Relaxed structures: I-42d CuInS2(101) on P41212 SiO2(100)

3 cells of CuInS2(101) on 3 of SiO2(100), with [11-1] along [001]; the film is strained by +1.2% and −1.5% in the plane and +0.3% along its normal. The learned potential PET-MAD placed the film on the substrate, for up to three pairs of terminations. DFT then relaxed up to 6 Å on each side of the interface, with the rest of the substrate held and the rest of the film rigid, and the same atoms of each slab alone.

The strained slab of I-42d CuInS2(101) alone (30 Cu, 30 In and 60 S atoms), relaxed in r2SCAN+rVV10:
120
Lattice="0 6.8552 0 -14.861 0 0 0 0 38.4" pbc="T T F"
S -6.492 0.655 7.253
S -1.538 2.94 7.253
S -11.445 5.226 7.253
Cu -10.705 0.27 7.857
Cu -5.751 2.555 7.857
Cu -0.798 4.84 7.857
Cu -14.817 2.126 8.551
Cu -9.864 4.411 8.55
Cu -4.91 6.696 8.55
S -9.886 2.064 8.706
S -4.932 4.349 8.706
S -14.839 6.635 8.706
In -7.812 0.737 9.315
In -2.859 3.022 9.315
In -12.766 5.307 9.315
S -3.583 0.728 10.08
S -13.491 3.013 10.08
S -8.537 5.298 10.08
In -11.393 1.83 10.695
In -6.44 4.115 10.695
In -1.486 6.4 10.695
S -6.937 1.8 11.417
S -1.983 4.085 11.417
S -11.891 6.37 11.417
Cu -4.968 0.736 11.922
Cu -0.014 3.021 11.922
Cu -9.922 5.306 11.922
S -0.368 0.82 12.509
S -10.276 3.105 12.509
S -5.322 5.391 12.509
Cu -8.438 1.88 13.15
Cu -3.484 4.165 13.15
Cu -13.392 6.45 13.15
S -4.009 1.974 13.611
S -13.917 4.259 13.611
S -8.963 6.544 13.611
In -1.991 0.751 14.383
In -11.899 3.036 14.383
In -6.945 5.322 14.383
S -12.556 0.713 14.985
S -7.602 2.998 14.985
S -2.648 5.283 14.985
In -5.474 1.899 15.616
In -0.52 4.184 15.616
In -10.427 6.47 15.616
S -0.987 1.859 16.366
S -10.895 4.145 16.366
S -5.941 6.43 16.366
Cu -13.886 0.765 16.864
Cu -8.932 3.05 16.864
Cu -3.978 5.335 16.864
S -9.3 0.856 17.45
S -4.347 3.141 17.45
S -14.254 5.426 17.45
Cu -2.509 1.916 18.091
Cu -12.416 4.201 18.091
Cu -7.463 6.486 18.091
S -12.941 2.009 18.552
S -7.988 4.294 18.552
S -3.034 6.579 18.552
In -10.923 0.787 19.324
In -5.97 3.072 19.324
In -1.016 5.357 19.324
S -6.627 0.748 19.926
S -1.673 3.033 19.926
S -11.581 5.319 19.926
In -14.406 1.935 20.558
In -9.452 4.22 20.558
In -4.498 6.505 20.558
S -9.919 1.895 21.307
S -4.966 4.18 21.307
S -0.012 6.465 21.307
Cu -7.957 0.801 21.805
Cu -3.003 3.086 21.805
Cu -12.911 5.371 21.805
S -3.371 0.891 22.392
S -13.279 3.176 22.392
S -8.325 5.462 22.392
Cu -11.441 1.951 23.032
Cu -6.487 4.237 23.032
Cu -1.534 6.522 23.032
S -7.012 2.045 23.493
S -2.059 4.33 23.493
S -11.966 6.615 23.493
In -4.994 0.823 24.265
In -0.041 3.108 24.265
In -9.948 5.393 24.265
S -0.698 0.784 24.867
S -10.605 3.069 24.867
S -5.652 5.354 24.867
In -8.477 1.971 25.499
In -3.523 4.256 25.499
In -13.43 6.541 25.499
S -3.981 1.936 26.237
S -13.888 4.221 26.237
S -8.935 6.506 26.237
Cu -2.039 0.805 26.766
Cu -11.946 3.09 26.766
Cu -6.993 5.375 26.766
S -12.31 0.9 27.342
S -7.357 3.186 27.342
S -2.403 5.471 27.342
Cu -5.426 2.076 28.025
Cu -0.472 4.361 28.025
Cu -10.38 6.646 28.025
S -0.982 2.113 28.354
S -10.889 4.398 28.354
S -5.936 6.683 28.354
In -13.906 0.771 29.281
In -8.952 3.056 29.281
In -3.999 5.341 29.281
In -2.847 1.672 29.849
In -12.754 3.958 29.849
In -7.801 6.243 29.849
S -9.721 0.83 29.951
S -4.767 3.115 29.951
S -14.675 5.4 29.951
S -12.927 1.979 31.143
S -7.974 4.264 31.143
S -3.02 6.55 31.143
